Relaxed point defects in Nb2Au (I4/mmm)

Each is one defect in a periodic cell, named by the atoms that it adds and removes. Nearby atoms may have rearranged, and its site needn't be the most stable one. Unless it was free, the lattice is the bulk crystal's, which may come from another functional.

One Nb vacancy (Au16Nb31), relaxed in r2SCAN:
47
Lattice="6.9141 6.9141 0 0 -6.9141 8.9997 13.8281 -13.8281 17.9995" pbc="T T T"
Nb 3.428 0.02 3.058
Nb 6.894 3.486 3.058
Au 1.832 -1.832 4.546
Au 5.116 -1.691 4.569
Au 5.257 1.658 4.556
Au 8.606 1.799 4.569
Nb 3.548 -3.548 6.102
Nb 6.97 -0.055 6.088
Nb 5.295 -5.295 7.517
Nb 1.713 -5.125 7.536
Nb 8.72 -1.805 7.52
Nb 5.126 -1.712 7.536
Au 3.399 -6.852 9.055
Au 3.548 -3.547 9.066
Au 6.852 -3.399 9.055
Au 7.009 -0.094 9.054
Nb 5.223 -5.223 10.592
Nb 8.625 -5.116 10.573
Nb 8.632 -1.718 10.63
Nb 12.03 -1.71 10.573
Nb 6.968 -6.967 12.035
Nb 10.301 -6.886 12.026
Nb 10.439 -3.524 11.971
Nb 13.801 -3.387 12.026
Au 12.047 -8.558 13.509
Au 12.234 -5.319 13.472
Au 15.473 -5.132 13.509
Au 8.731 -8.731 13.574
Nb 13.902 -6.988 14.989
Nb 6.871 -10.356 15.087
Nb 10.437 -10.436 15.084
Nb 10.357 -6.871 15.087
Nb 8.577 -12.109 16.505
Nb 12.147 -12.146 16.545
Nb 15.595 -8.68 16.496
Nb 12.109 -8.576 16.505
Au 10.441 -10.441 18.044
Au 10.307 -13.772 18.057
Au 13.773 -10.306 18.057
Au 13.921 -7.006 18.091
Nb 12.215 -12.215 19.617
Nb 15.462 -12.151 19.626
Nb 15.64 -8.725 19.566
Nb 19.065 -8.547 19.626
Nb 17.326 -10.412 20.979
Nb 13.782 -17.254 24.096
Nb 17.255 -13.781 24.096

One Au vacancy (Au15Nb32), relaxed in r2SCAN:
47
Lattice="6.9141 6.9141 0 0 -6.9141 8.9997 13.8281 -13.8281 17.9995" pbc="T T T"
Nb 3.443 0.029 3.015
Nb 6.886 3.472 3.015
Au 1.787 -1.787 4.481
Au 5.127 -1.68 4.516
Au 5.227 1.687 4.483
Au 8.595 1.787 4.516
Nb 3.454 -3.453 6.054
Nb 6.925 -0.01 6.096
Nb 8.669 -1.755 7.441
Nb 5.198 -5.197 7.485
Nb 1.645 -5.125 7.466
Nb 5.126 -1.645 7.466
Au 3.289 -6.849 8.996
Au 3.464 -3.463 8.988
Au 6.85 -3.289 8.996
Nb 5.205 -5.205 10.492
Nb 8.52 -5.137 10.509
Nb 12.051 -1.606 10.509
Nb 8.649 -1.734 10.587
Nb 10.375 -6.788 11.918
Nb 10.443 -3.528 11.908
Nb 13.703 -3.46 11.918
Nb 6.958 -6.958 12.003
Au 8.695 -8.694 13.477
Au 11.997 -8.584 13.503
Au 12.117 -5.202 13.488
Au 15.498 -5.082 13.503
Nb 10.416 -10.415 15.042
Nb 6.883 -10.338 15.017
Nb 10.338 -6.882 15.017
Nb 13.864 -6.95 14.972
Nb 12.095 -12.095 16.467
Nb 8.617 -12.045 16.51
Nb 12.046 -8.617 16.51
Nb 15.559 -8.644 16.509
Au 13.855 -6.941 17.954
Nb 13.788 -13.788 18.102
Au 10.476 -13.656 18.092
Au 13.657 -10.475 18.092
Au 10.432 -10.431 18.068
Nb 15.529 -8.615 19.539
Nb 15.565 -12.03 19.566
Nb 18.944 -8.651 19.566
Nb 17.292 -10.377 20.949
Nb 13.803 -13.803 20.974
Nb 13.767 -17.209 24.018
Nb 17.209 -13.767 24.018
